Relaxed point defects in OC35Al2Si34 (Pm)

Each is one defect in a periodic cell, named by the atoms that it adds and removes. Nearby atoms may have rearranged, and its site needn't be the most stable one. Unless it was free, the lattice is the bulk crystal's, which may come from another functional.

O in place of one Al atom (Al3C70O3Si68, charge -1), loosely relaxed in r2SCAN:
144
Lattice="-10.6908 0 0.0042 -5.3454 9.259 0.0021 0.0059 0 -15.1128" pbc="T T T"
O -4.926 0.027 -15.087
C -2.65 1.62 -15.065
C -10.71 3.093 -15.105
C -5.346 3.06 -15.097
C -7.995 4.647 -15.105
C -8.014 7.665 -15.072
C -8.085 1.646 -15.045
Si -13.304 7.797 -13.279
Al -10.657 0.018 -13.159
Al -5.297 0.042 -13.217
Si -8.001 1.587 -13.234
Si -2.644 1.579 -13.19
Si -10.678 3.113 -13.196
Si -5.343 3.106 -13.196
Si -8.014 4.648 -13.207
Si -13.353 4.652 -13.218
Si -10.687 6.187 -13.206
Si -5.337 6.19 -13.209
Si -8 7.722 -13.195
C -8.807 0.029 -12.594
C -3.456 0.023 -12.564
C -11.584 1.629 -12.579
C -6.249 1.629 -12.586
C -8.91 3.124 -12.56
C -3.562 3.123 -12.579
C -11.576 4.65 -12.594
C -6.223 4.653 -12.596
C -14.232 6.219 -12.645
C -8.914 6.182 -12.577
C -11.579 7.687 -12.62
C -6.245 7.665 -12.587
Si -8.878 0.013 -10.727
Si -3.534 0.015 -10.715
Si -11.567 1.561 -10.71
Si -6.228 1.564 -10.724
Si -8.903 3.105 -10.695
Si -3.557 3.102 -10.703
Si -11.576 4.642 -10.705
Si -6.232 4.642 -10.706
Si -14.238 6.2 -10.729
Si -8.908 6.182 -10.701
Si -11.573 7.732 -10.737
Si -6.228 7.721 -10.717
C -7.109 0.011 -10.071
C -1.759 0.009 -10.063
C -9.783 1.549 -10.071
C -4.445 1.554 -10.07
C -12.466 3.099 -10.061
C -7.12 3.1 -10.056
C -9.799 4.642 -10.057
C -4.446 4.648 -10.079
C -12.465 6.186 -10.076
C -7.125 6.179 -10.065
C -15.132 7.728 -10.08
C -9.794 7.731 -10.078
Si -7.121 0 -8.19
Si -1.773 0 -8.189
Si -9.792 1.539 -8.188
Si -4.454 1.541 -8.188
Si -7.126 3.085 -8.176
Si -1.778 3.085 -8.187
Si -9.799 4.63 -8.183
Si -4.454 4.628 -8.187
Si -12.473 6.173 -8.189
Si -7.129 6.171 -8.187
Si -9.803 7.72 -8.193
Si -4.451 7.714 -8.197
C -2.671 1.541 -7.551
C -10.686 3.082 -7.554
C -2.674 4.625 -7.55
C -10.692 6.171 -7.554
C -5.345 6.167 -7.558
C -8.021 7.714 -7.556
C -8.013 1.537 -7.537
C -5.348 3.076 -7.533
C -8.02 4.628 -7.54
C -13.363 7.713 -7.55
C -16.028 9.254 -7.545
C -10.692 9.258 -7.542
Si -2.677 1.529 -5.667
Si -10.691 3.071 -5.673
Si -8.024 4.618 -5.656
Si -2.679 4.611 -5.664
Si -10.694 6.154 -5.672
Si -5.355 6.153 -5.675
Si -13.368 7.701 -5.663
Si -8.028 7.706 -5.674
Si -10.701 9.241 -5.654
Si -5.352 9.245 -5.667
Si -8.023 1.525 -5.645
Si -5.36 3.057 -5.634
C -6.245 7.691 -5.056
C -6.258 1.494 -4.963
C -0.891 1.536 -5.047
C -8.915 3.071 -5.023
C -3.575 3.064 -5.018
C -11.584 4.607 -5.04
C -6.244 4.61 -5.023
C -8.918 6.163 -5.026
C -3.574 6.157 -5.038
C -11.584 7.689 -5.039
C -14.259 9.241 -5.014
C -8.923 9.247 -5.036
Si -0.912 1.523 -3.158
Si -11.588 4.589 -3.154
Si -3.576 6.141 -3.155
Si -11.587 7.647 -3.158
Si -6.278 7.699 -3.176
Si -8.912 3.071 -3.133
Si -3.579 3.062 -3.128
Si -6.256 4.602 -3.131
Si -8.918 6.157 -3.135
Si -14.298 9.232 -3.126
Si -8.904 9.243 -3.15
Si -6.278 1.479 -3.027
C -7.125 9.242 -2.595
C -9.826 1.523 -2.5
C -4.468 1.501 -2.467
C -7.142 3.062 -2.489
C -1.795 3.062 -2.516
C -9.809 4.614 -2.51
C -4.471 4.61 -2.51
C -12.48 6.117 -2.541
C -7.142 6.156 -2.514
C -9.813 7.715 -2.496
C -4.508 7.696 -2.539
C -12.553 9.082 -2.428
O -12.454 8.667 -0.972
Si -12.471 6.141 -0.661
Si -4.434 7.677 -0.699
Al -1.806 0.01 -0.646
Si -9.697 1.65 -0.637
Si -4.377 1.57 -0.597
Si -7.163 3.045 -0.586
Si -12.479 3.101 -0.612
Si -9.784 4.644 -0.613
Si -4.456 4.621 -0.62
Si -7.141 6.176 -0.614
Si -9.749 7.716 -0.62
C -13.345 7.751 -0.194
O -15.954 9.24 -0.077
C -13.369 4.643 0
C -10.703 6.215 0.003
C -5.338 6.203 0

O in place of one Al atom (Al3C70O3Si68, charge -3), loosely relaxed in r2SCAN:
144
Lattice="-10.6908 0 0.0042 -5.3454 9.259 0.0021 0.0059 0 -15.1128" pbc="T T T"
C -2.643 1.593 -15.098
C -5.326 3.03 -15.106
C -13.467 7.557 -15.062
C -7.981 7.617 -15.094
O -6.99 0.593 -14.923
C -7.964 1.582 -14.948
Al -5.573 0.082 -13.458
Si -13.381 7.709 -13.256
Al -10.675 0.007 -13.173
Si -2.693 1.55 -13.223
Si -10.706 3.102 -13.199
Si -5.366 3.095 -13.191
Si -8.039 4.645 -13.208
Si -2.685 4.642 -13.229
Si -10.714 6.2 -13.225
Si -5.364 6.173 -13.217
Si -8.044 7.727 -13.222
Si -8.04 1.61 -13.099
C -8.838 0.009 -12.567
C -3.576 0.019 -12.643
C -0.93 1.616 -12.598
C -3.582 3.108 -12.589
C -11.594 4.646 -12.605
C -6.256 4.642 -12.598
C -8.939 6.177 -12.588
C -3.598 6.164 -12.575
C -11.632 7.675 -12.628
C -6.279 7.661 -12.599
C -6.286 1.666 -12.521
C -8.956 3.142 -12.532
Si -3.587 0.012 -10.782
Si -11.595 7.733 -10.766
Si -8.904 0.002 -10.719
Si -6.242 1.566 -10.704
Si -0.904 1.556 -10.733
Si -8.93 3.112 -10.675
Si -3.576 3.095 -10.715
Si -11.594 4.646 -10.716
Si -6.252 4.635 -10.709
Si -8.927 6.185 -10.715
Si -3.58 6.174 -10.716
Si -6.251 7.719 -10.735
C -7.128 0.009 -10.069
C -1.799 0.007 -10.098
C -9.81 1.549 -10.072
C -4.458 1.551 -10.077
C -1.79 3.1 -10.075
C -9.818 4.649 -10.054
C -4.469 4.631 -10.068
C -12.485 6.185 -10.079
C -7.142 6.177 -10.072
C -9.816 7.729 -10.095
C -4.467 7.719 -10.079
C -7.145 3.104 -10.043
Si -7.129 0 -8.197
Si -1.791 0.002 -8.218
Si -9.805 1.542 -8.193
Si -4.457 1.543 -8.201
Si -7.133 3.092 -8.178
Si -1.784 3.091 -8.196
Si -9.806 4.637 -8.184
Si -4.459 4.629 -8.195
Si -12.476 6.179 -8.199
Si -7.133 6.174 -8.193
Si -9.81 7.723 -8.212
Si -4.461 7.718 -8.2
C -5.349 0.001 -7.563
C -8.023 1.542 -7.554
C -2.674 1.544 -7.564
C -10.691 3.089 -7.555
C -5.343 3.089 -7.561
C -2.675 4.631 -7.559
C -10.694 6.174 -7.564
C -5.349 6.169 -7.562
C -13.37 7.715 -7.557
C -8.027 7.717 -7.57
C -5.359 9.257 -7.572
C -8.023 4.632 -7.542
Si -8.011 1.525 -5.661
Si -2.666 1.536 -5.676
Si -10.684 3.081 -5.669
Si -5.34 3.077 -5.674
Si -13.357 4.626 -5.665
Si -8.013 4.621 -5.659
Si -10.69 6.172 -5.676
Si -5.341 6.164 -5.676
Si -13.356 7.717 -5.663
Si -8.018 7.71 -5.682
Si -10.699 9.253 -5.67
Si -5.345 9.251 -5.683
C -11.571 1.542 -5.051
C -6.221 1.554 -5.053
C -11.566 7.692 -5.053
C -6.234 7.698 -5.062
C -14.276 9.248 -5.052
C -8.911 9.251 -5.057
C -8.904 3.073 -5.029
C -3.555 3.078 -5.042
C -11.573 4.622 -5.041
C -6.227 4.62 -5.039
C -8.906 6.164 -5.044
C -3.561 6.165 -5.041
Si -0.876 1.52 -3.161
Si -8.9 6.158 -3.154
Si -6.23 7.701 -3.17
Si -8.883 9.241 -3.167
Si -6.254 1.481 -3.131
Si -8.891 3.063 -3.131
Si -3.548 3.068 -3.147
Si -11.578 4.627 -3.144
Si -6.226 4.607 -3.143
Si -14.237 6.163 -3.139
Si -11.603 7.752 -3.127
Si -14.181 9.232 -3.131
C -12.46 9.249 -2.652
C -7.099 9.241 -2.61
C -9.786 1.504 -2.505
C -4.437 1.517 -2.528
C -12.451 3.07 -2.523
C -7.112 3.068 -2.511
C -9.792 4.613 -2.521
C -4.44 4.61 -2.519
C -12.463 6.163 -2.527
C -7.119 6.151 -2.528
C -9.78 7.703 -2.531
C -4.459 7.699 -2.532
Si -4.369 1.53 -0.663
Si -15.053 7.594 -0.667
Si -9.693 7.662 -0.668
Al -7.134 9.233 -0.656
Si -9.663 1.542 -0.639
Si -12.445 3.07 -0.618
Si -7.118 3.087 -0.611
Si -9.789 4.625 -0.626
Si -4.42 4.603 -0.618
Si -7.127 6.135 -0.622
Si -12.499 6.22 -0.626
O -15.96 9.222 -0.068
O -10.164 9.202 -0.101
C -10.644 3.039 0.005
C -13.32 4.604 -0.005
C -8.023 4.612 0.003
C -5.374 6.144 -0.005
C -10.689 6.2 -0.014

O in place of one Al atom (Al3C70O3Si68, charge -2, atomic moments summing to 0.6 μB), loosely relaxed in r2SCAN:
144
Lattice="-10.6908 0 0.0042 -5.3454 9.259 0.0021 0.0059 0 -15.1128" pbc="T T T"
C -2.639 1.605 -15.094
C -7.983 7.622 -15.092
C -8.02 1.538 -14.971
C -13.477 7.557 -15.039
O -7.187 0.402 -14.909
Al -5.488 0.052 -13.383
Si -2.683 1.555 -13.218
Si -10.701 3.103 -13.197
Si -5.36 3.091 -13.196
Si -8.032 4.637 -13.207
Si -2.681 4.643 -13.221
Si -10.706 6.192 -13.214
Si -5.358 6.171 -13.21
Si -13.366 7.735 -13.205
Si -8.031 7.72 -13.217
Al -10.674 0.009 -13.147
Si -8.036 1.596 -13.115
C -3.549 0.013 -12.63
C -11.615 1.619 -12.592
C -3.579 3.107 -12.591
C -11.59 4.645 -12.604
C -6.248 4.638 -12.602
C -8.93 6.173 -12.589
C -3.587 6.171 -12.583
C -11.617 7.67 -12.612
C -6.271 7.657 -12.599
C -8.841 0.014 -12.55
C -6.276 1.648 -12.548
C -8.947 3.133 -12.54
Si -3.573 0.01 -10.767
Si -8.902 0.006 -10.703
Si -6.239 1.562 -10.712
Si -0.899 1.558 -10.727
Si -8.924 3.109 -10.678
Si -3.572 3.095 -10.713
Si -11.59 4.644 -10.712
Si -6.247 4.634 -10.709
Si -8.921 6.182 -10.712
Si -3.574 6.177 -10.71
Si -11.587 7.73 -10.747
Si -6.245 7.716 -10.729
C -7.123 0.009 -10.068
C -1.789 0.006 -10.095
C -4.455 1.55 -10.082
C -9.807 1.551 -10.068
C -7.139 3.1 -10.053
C -1.788 3.1 -10.075
C -9.814 4.646 -10.058
C -4.464 4.634 -10.073
C -12.48 6.183 -10.076
C -7.137 6.175 -10.073
C -9.807 7.727 -10.092
C -4.462 7.72 -10.076
Si -7.125 0.002 -8.194
Si -1.787 0.003 -8.214
Si -9.803 1.544 -8.19
Si -4.455 1.543 -8.203
Si -7.13 3.09 -8.182
Si -1.783 3.092 -8.195
Si -9.804 4.637 -8.186
Si -4.457 4.63 -8.195
Si -12.474 6.179 -8.195
Si -7.131 6.173 -8.193
Si -9.805 7.723 -8.208
Si -4.459 7.718 -8.197
C -5.345 0.002 -7.564
C -0.01 -0.001 -7.574
C -8.02 1.543 -7.554
C -2.673 1.545 -7.568
C -10.69 3.091 -7.557
C -5.342 3.089 -7.564
C -2.674 4.633 -7.559
C -10.691 6.175 -7.565
C -5.347 6.17 -7.562
C -13.367 7.717 -7.557
C -8.022 7.717 -7.571
C -8.022 4.631 -7.548
Si -8.01 1.529 -5.663
Si -2.669 1.539 -5.681
Si -10.686 3.084 -5.673
Si -5.341 3.079 -5.678
Si -13.358 4.629 -5.667
Si -8.013 4.623 -5.664
Si -10.688 6.174 -5.679
Si -5.341 6.166 -5.678
Si -13.355 7.721 -5.664
Si -8.018 7.712 -5.684
Si -10.697 9.255 -5.672
Si -5.346 9.255 -5.686
C -11.575 1.546 -5.055
C -6.221 1.554 -5.052
C -11.565 7.695 -5.054
C -6.234 7.7 -5.064
C -14.276 9.253 -5.052
C -8.91 9.254 -5.059
C -8.906 3.076 -5.032
C -3.557 3.082 -5.044
C -11.574 4.626 -5.043
C -6.229 4.621 -5.042
C -8.905 6.166 -5.044
C -3.561 6.169 -5.041
Si -0.885 1.527 -3.171
Si -3.552 3.071 -3.154
Si -11.576 4.629 -3.152
Si -8.902 6.165 -3.157
Si -6.237 7.707 -3.177
Si -8.886 9.247 -3.173
Si -6.256 1.479 -3.133
Si -8.893 3.069 -3.141
Si -6.23 4.608 -3.15
Si -14.239 6.163 -3.148
Si -11.601 7.757 -3.135
Si -14.183 9.244 -3.141
C -12.466 9.245 -2.637
C -7.103 9.246 -2.612
C -9.797 1.511 -2.512
C -4.439 1.52 -2.527
C -12.456 3.078 -2.526
C -7.115 3.066 -2.515
C -9.791 4.619 -2.523
C -4.445 4.614 -2.523
C -12.462 6.168 -2.529
C -7.12 6.155 -2.53
C -9.784 7.711 -2.528
C -4.461 7.712 -2.534
Si -4.361 1.537 -0.665
Si -9.708 1.568 -0.654
Si -4.406 7.626 -0.687
Si -9.698 7.682 -0.667
Al -7.143 9.242 -0.664
Si -12.453 3.087 -0.627
Si -7.124 3.05 -0.621
Si -9.784 4.633 -0.632
Si -4.433 4.597 -0.631
Si -7.126 6.134 -0.631
Si -12.471 6.199 -0.642
O -15.933 9.234 -0.084
O -10.205 9.227 -0.082
C -5.339 3.017 0.003
C -10.661 3.059 0.003
C -13.34 4.628 -0.003
C -8.015 4.597 0.002
C -10.685 6.213 -0.008
C -5.356 6.154 -0.006

O in place of one Si atom (Al4C70O3Si67, charge +2), loosely relaxed in r2SCAN:
144
Lattice="-10.6908 0 0.0042 -5.3454 9.259 0.0021 0.0059 0 -15.1128" pbc="T T T"
C -8.029 1.586 -15.059
C -2.69 1.587 -15.073
C -10.7 3.063 -15.097
C -8.012 4.629 -15.107
C -2.672 4.627 -15.109
C -10.699 6.195 -15.101
C -5.355 6.191 -15.101
C -13.38 7.668 -15.063
C -8.029 7.672 -15.071
Si -8.004 1.556 -13.182
Si -2.666 1.555 -13.191
Si -10.693 3.091 -13.187
Si -5.352 3.089 -13.193
Si -8.015 4.628 -13.203
Si -2.676 4.629 -13.205
Si -10.691 6.167 -13.189
Si -5.347 6.163 -13.19
Si -13.352 7.694 -13.18
Si -8.004 7.701 -13.186
Al -16.014 9.253 -13.134
Al -10.666 9.256 -13.136
C -11.603 1.608 -12.592
C -6.253 1.607 -12.584
C -8.916 3.097 -12.583
C -3.571 3.096 -12.584
C -11.582 4.628 -12.6
C -6.234 4.626 -12.596
C -8.916 6.156 -12.58
C -3.572 6.158 -12.58
C -11.599 7.645 -12.584
C -6.254 7.643 -12.584
C -14.163 9.256 -12.576
C -8.816 9.256 -12.578
Si -6.229 1.544 -10.713
Si -0.887 1.538 -10.728
Si -8.895 3.083 -10.709
Si -3.574 3.085 -10.706
Si -11.582 4.634 -10.713
Si -6.233 4.626 -10.705
Si -8.897 6.177 -10.701
Si -3.561 6.166 -10.703
Si -11.574 7.706 -10.713
Si -6.229 7.704 -10.714
Si -14.222 9.241 -10.715
Si -8.885 9.255 -10.715
C -9.791 1.539 -10.098
C -4.443 1.538 -10.076
C -12.458 3.087 -10.081
C -7.122 3.085 -10.065
C -9.802 4.616 -10.082
C -4.451 4.625 -10.068
C -12.468 6.164 -10.065
C -7.122 6.163 -10.063
C -15.136 7.71 -10.07
C -9.79 7.713 -10.074
C -12.453 9.253 -10.065
C -7.109 9.255 -10.07
Si -9.76 1.485 -8.216
Si -4.45 1.539 -8.198
Si -7.118 3.08 -8.193
Si -1.826 3.084 -8.203
Si -4.46 4.625 -8.197
Si -9.766 4.67 -8.198
Si -12.467 6.174 -8.195
Si -7.118 6.173 -8.189
Si -15.134 7.704 -8.193
Si -9.783 7.724 -8.2
Si -12.453 9.247 -8.193
Si -7.111 9.253 -8.199
C -10.675 3.072 -7.802
C -8.007 1.533 -7.555
C -2.657 1.54 -7.558
C -5.337 3.082 -7.556
C -10.682 6.171 -7.558
C -5.34 6.164 -7.555
C -8.008 7.714 -7.554
C -16.024 9.251 -7.552
C -10.677 9.256 -7.552
C -13.359 4.629 -7.55
C -8.015 4.62 -7.547
C -13.353 7.707 -7.549
Si -5.321 0.017 -5.683
Si -8.028 1.504 -5.684
Si -2.623 1.59 -5.689
Si -5.353 3.081 -5.682
Si -8.073 4.621 -5.68
Si -2.721 4.617 -5.691
Si -10.643 6.211 -5.696
Si -5.365 6.164 -5.683
Si -13.353 7.71 -5.674
Si -7.997 7.727 -5.678
Si -15.987 9.255 -5.683
O -10.56 2.887 -5.503
C -3.523 0.026 -5.045
C -11.435 1.636 -5.036
C -6.242 1.555 -5.044
C -9.042 3.012 -5.029
C -3.562 3.084 -5.03
C -6.275 4.605 -5.032
C -8.901 6.178 -5.025
C -3.566 6.174 -5.023
C -11.571 7.713 -5.031
C -6.217 7.723 -5.045
C -14.24 9.237 -5.028
C -11.69 4.836 -4.934
Si -3.527 0.012 -3.162
Si -6.241 1.54 -3.159
Si -6.232 7.725 -3.161
Si -11.549 1.566 -3.127
Si -8.934 3.076 -3.11
Si -3.561 3.092 -3.142
Si -11.577 4.628 -3.07
Si -6.247 4.629 -3.144
Si -8.896 6.176 -3.137
Si -3.569 6.168 -3.137
Si -11.573 7.731 -3.147
Si -14.219 9.251 -3.142
C -7.099 0.003 -2.585
C -1.743 0.02 -2.62
C -9.789 1.519 -2.473
C -4.453 1.533 -2.51
C -7.14 3.083 -2.53
C -1.78 3.087 -2.508
C -9.796 4.633 -2.501
C -4.46 4.626 -2.515
C -12.479 6.193 -2.51
C -7.121 6.18 -2.514
C -15.143 7.727 -2.497
C -9.788 7.734 -2.506
Al -1.798 0.004 -0.659
Si -9.729 1.607 -0.621
Si -4.39 1.614 -0.65
Si -7.152 3.088 -0.617
Si -1.801 3.088 -0.605
Si -9.793 4.63 -0.604
Si -4.456 4.629 -0.622
Si -12.49 6.168 -0.598
Si -7.141 6.171 -0.616
Si -15.08 7.639 -0.638
Si -9.73 7.648 -0.645
Al -12.491 9.258 -0.638
O -15.927 9.257 -0.067
O -10.58 9.257 -0.075
C -5.366 3.062 0.003

O in place of one Si atom (Al4C70O3Si67, charge -2), loosely relaxed in r2SCAN:
144
Lattice="-10.6908 0 0.0042 -5.3454 9.259 0.0021 0.0059 0 -15.1128" pbc="T T T"
C -2.772 1.551 -15.055
C -8.016 1.673 -15.095
C -2.675 4.637 -15.104
C -13.443 7.69 -15.061
C -8.033 7.654 -15.086
O -5.376 8.979 -15.101
C -10.921 2.762 -14.952
C -10.807 6.361 -15.036
Si -8.128 4.625 -13.295
Al -0.024 0.007 -13.215
Si -2.703 1.54 -13.185
Si -8.043 1.581 -13.216
Si -10.771 3.044 -13.19
Si -5.377 3.093 -13.212
Si -2.696 4.631 -13.21
Si -10.742 6.181 -13.224
Si -5.389 6.162 -13.211
Si -13.391 7.711 -13.191
Si -8.038 7.689 -13.207
Al -10.714 9.25 -13.195
C -8.86 0.021 -12.594
C -6.288 1.615 -12.592
C -8.975 3.097 -12.595
C -3.608 3.1 -12.576
C -11.614 4.625 -12.583
C -6.309 4.623 -12.649
C -8.962 6.157 -12.599
C -3.612 6.16 -12.58
C -6.287 7.642 -12.58
C -11.652 7.654 -12.551
C -8.867 9.237 -12.578
C -0.978 1.577 -12.514
Si -8.914 0.013 -10.732
Si -6.254 1.549 -10.73
Si -0.928 1.536 -10.689
Si -8.937 3.094 -10.717
Si -3.584 3.089 -10.705
Si -11.609 4.629 -10.705
Si -6.276 4.628 -10.734
Si -8.933 6.163 -10.72
Si -3.586 6.171 -10.707
Si -11.61 7.709 -10.708
Si -6.255 7.708 -10.725
Si -8.914 9.245 -10.72
C -7.136 0.005 -10.067
C -9.818 1.547 -10.071
C -4.466 1.537 -10.08
C -7.149 3.088 -10.076
C -9.822 4.63 -10.067
C -4.483 4.63 -10.075
C -7.148 6.168 -10.074
C -9.817 7.706 -10.072
C -4.465 7.723 -10.081
C -1.807 3.092 -10.046
C -12.497 6.166 -10.046
C -7.142 9.243 -10.045
Si -7.12 0.002 -8.198
Si -9.796 1.549 -8.195
Si -4.45 1.54 -8.2
Si -7.124 3.09 -8.2
Si -1.783 3.093 -8.178
Si -9.8 4.632 -8.191
Si -4.455 4.634 -8.191
Si -12.474 6.172 -8.173
Si -7.123 6.174 -8.199
Si -15.14 7.727 -8.196
Si -9.797 7.71 -8.192
Si -7.125 9.256 -8.183
C -10.683 0.008 -7.553
C -8.009 1.542 -7.565
C -5.337 3.087 -7.563
C -8.01 4.635 -7.564
C -5.336 6.18 -7.562
C -10.682 9.255 -7.558
C -2.67 1.544 -7.547
C -10.686 3.094 -7.548
C -13.359 4.632 -7.519
C -10.687 6.168 -7.541
C -13.359 7.722 -7.544
C -8.014 7.712 -7.548
Si -10.669 0.016 -5.671
Si -7.985 1.537 -5.689
Si -2.649 1.548 -5.662
Si -10.662 3.095 -5.664
Si -5.318 3.091 -5.68
Si -7.984 4.639 -5.689
Si -10.666 6.172 -5.653
Si -5.317 6.185 -5.679
Si -13.341 7.726 -5.657
Si -7.992 7.723 -5.668
Si -10.665 9.254 -5.674
Si -13.329 4.636 -5.625
C -6.199 1.547 -5.065
C -8.863 3.089 -5.087
C -6.204 4.64 -5.053
C -6.203 7.723 -5.055
C -8.893 0.012 -5.03
C -3.543 0.002 -5.035
C -11.552 1.563 -5.036
C -3.541 3.089 -5.021
C -11.524 4.631 -4.968
C -14.23 6.184 -5.017
C -8.88 6.171 -5.036
C -11.552 7.71 -5.036
Si -6.19 1.527 -3.179
Si -8.801 3.083 -3.233
Si -6.185 4.645 -3.165
Si -8.831 6.204 -3.154
Si -6.194 7.755 -3.167
Si -8.86 0.029 -3.126
Si -3.504 0.01 -3.137
Si -11.549 1.567 -3.138
Si -3.528 3.094 -3.128
Si -14.215 6.19 -3.124
Si -11.556 7.724 -3.139
Si -11.518 4.634 -3.028
C -7.078 0.009 -2.586
C -1.722 0.021 -2.585
C -7.047 3.079 -2.565
C -7.065 6.204 -2.55
C -4.427 1.534 -2.502
C -9.749 1.608 -2.533
C -12.449 3.088 -2.477
C -9.607 4.617 -2.51
C -4.42 4.643 -2.514
C -12.441 6.186 -2.487
C -15.12 7.748 -2.489
C -9.761 7.725 -2.516
O -9.234 4.244 -1.041
Si -9.627 2.094 -0.73
Si -7.04 3.085 -0.67
Si -7.124 6.196 -0.665
Si -9.705 7.45 -0.67
Al -7.179 0.023 -0.629
Al -1.774 0.011 -0.617
Si -4.443 1.584 -0.619
Si -1.829 3.044 -0.569
Si -4.436 4.633 -0.616
Si -12.484 6.203 -0.58
Si -4.459 7.662 -0.606
C -7.988 4.612 -0.18
O -5.367 0.202 -0.028
C -5.324 3.09 -0.001
C -5.371 6.146 -0.002

O in place of one Si atom (Al4C70O3Si67, charge -4), loosely relaxed in r2SCAN:
144
Lattice="-10.6908 0 0.0042 -5.3454 9.259 0.0021 0.0059 0 -15.1128" pbc="T T T"
O -5.386 0.269 -15.1
C -2.759 1.527 -15.056
C -8.016 1.64 -15.073
C -5.309 3.092 -15.109
C -2.669 4.634 -15.105
C -8.022 7.618 -15.081
C -13.412 7.706 -15.063
O -5.37 8.996 -15.106
C -7.772 4.662 -15.02
C -10.827 6.351 -15.019
C -10.928 2.819 -14.943
Si -8.016 4.644 -13.267
Al -5.356 0.006 -13.218
Si -2.69 1.539 -13.191
Si -8.029 1.581 -13.214
Si -5.362 3.107 -13.204
Si -2.678 4.633 -13.212
Si -10.708 6.186 -13.224
Si -5.36 6.156 -13.21
Si -13.364 7.715 -13.199
Si -8.028 7.677 -13.214
Al -5.349 9.248 -13.218
Si -10.738 3.062 -13.132
C -8.846 0.015 -12.586
C -6.274 1.621 -12.577
C -8.939 3.109 -12.582
C -3.581 3.097 -12.572
C -11.596 4.637 -12.572
C -6.233 4.629 -12.55
C -8.934 6.16 -12.577
C -3.58 6.165 -12.574
C -6.272 7.639 -12.581
C -8.851 9.24 -12.582
C -0.953 1.572 -12.537
C -11.627 7.663 -12.55
Si -8.901 0.012 -10.732
Si -0.909 1.539 -10.704
Si -6.245 1.559 -10.728
Si -8.914 3.1 -10.718
Si -3.569 3.094 -10.702
Si -11.59 4.639 -10.702
Si -6.234 4.633 -10.702
Si -8.915 6.172 -10.72
Si -3.568 6.174 -10.705
Si -11.594 7.72 -10.714
Si -6.245 7.707 -10.729
Si -8.904 9.252 -10.728
C -7.125 0.009 -10.066
C -4.456 1.542 -10.077
C -9.803 1.55 -10.076
C -7.133 3.095 -10.061
C -1.789 3.094 -10.056
C -9.806 4.635 -10.066
C -4.455 4.634 -10.053
C -12.48 6.175 -10.051
C -7.132 6.172 -10.062
C -9.805 7.716 -10.073
C -4.456 7.723 -10.079
C -7.127 9.253 -10.062
Si -7.12 0.006 -8.198
Si -1.775 0.008 -8.199
Si -4.45 1.546 -8.195
Si -9.793 1.551 -8.2
Si -12.472 3.097 -8.18
Si -7.124 3.092 -8.195
Si -9.796 4.637 -8.194
Si -4.449 4.636 -8.188
Si -12.47 6.175 -8.181
Si -7.123 6.183 -8.195
Si -15.14 7.726 -8.193
Si -9.793 7.723 -8.198
C -10.684 0.01 -7.559
C -5.34 0.003 -7.557
C -8.009 1.541 -7.571
C -2.668 1.549 -7.553
C -10.685 3.094 -7.564
C -5.34 3.091 -7.559
C -8.01 4.636 -7.569
C -2.679 4.635 -7.551
C -10.684 6.178 -7.563
C -5.339 6.18 -7.56
C -13.358 7.721 -7.551
C -8.007 7.735 -7.574
Si -10.678 0.012 -5.668
Si -5.334 0.007 -5.666
Si -8.003 1.548 -5.685
Si -2.661 1.551 -5.66
Si -10.676 3.105 -5.672
Si -5.333 3.094 -5.67
Si -13.355 4.637 -5.661
Si -8.006 4.643 -5.685
Si -10.67 6.171 -5.671
Si -5.333 6.183 -5.671
Si -13.349 7.725 -5.66
Si -7.997 7.737 -5.692
C -6.22 1.557 -5.051
C -8.877 3.075 -5.094
C -11.599 4.635 -5.063
C -8.866 6.215 -5.107
C -6.215 7.723 -5.055
C -8.9 0.008 -5.044
C -3.557 0.008 -5.038
C -11.564 1.561 -5.045
C -3.556 3.09 -5.029
C -6.221 4.637 -5.05
C -14.246 6.183 -5.029
C -11.561 7.712 -5.046
Si -8.901 3.17 -3.19
Si -8.881 6.14 -3.205
Si -6.224 7.722 -3.153
Si -8.875 0.019 -3.14
Si -11.567 1.55 -3.14
Si -6.238 1.56 -3.148
Si -3.539 3.091 -3.128
Si -11.515 4.649 -3.133
Si -6.223 4.64 -3.143
Si -14.229 6.183 -3.127
Si -11.566 7.72 -3.14
Si -8.878 9.254 -3.127
C -9.768 4.68 -2.829
C -7.092 0.01 -2.589
C -1.748 0.003 -2.59
C -9.775 1.566 -2.555
C -4.453 1.536 -2.498
C -12.452 3.089 -2.495
C -7.116 3.108 -2.521
C -4.436 4.636 -2.518
C -12.459 6.184 -2.51
C -7.097 6.18 -2.533
C -15.132 7.74 -2.497
C -9.772 7.698 -2.536
Si -9.625 1.962 -0.745
Si -9.631 7.247 -0.73
Al -7.143 0.036 -0.624
Si -4.46 1.59 -0.607
Si -1.888 3.034 -0.596
Si -7.116 3.17 -0.588
O -9.985 3.596 -0.622
Si -4.44 4.64 -0.611
Si -7.097 6.119 -0.6
Si -12.479 6.2 -0.601
Si -15.116 7.67 -0.608
Al -7.145 9.22 -0.628
C -5.301 6.184 -0.002
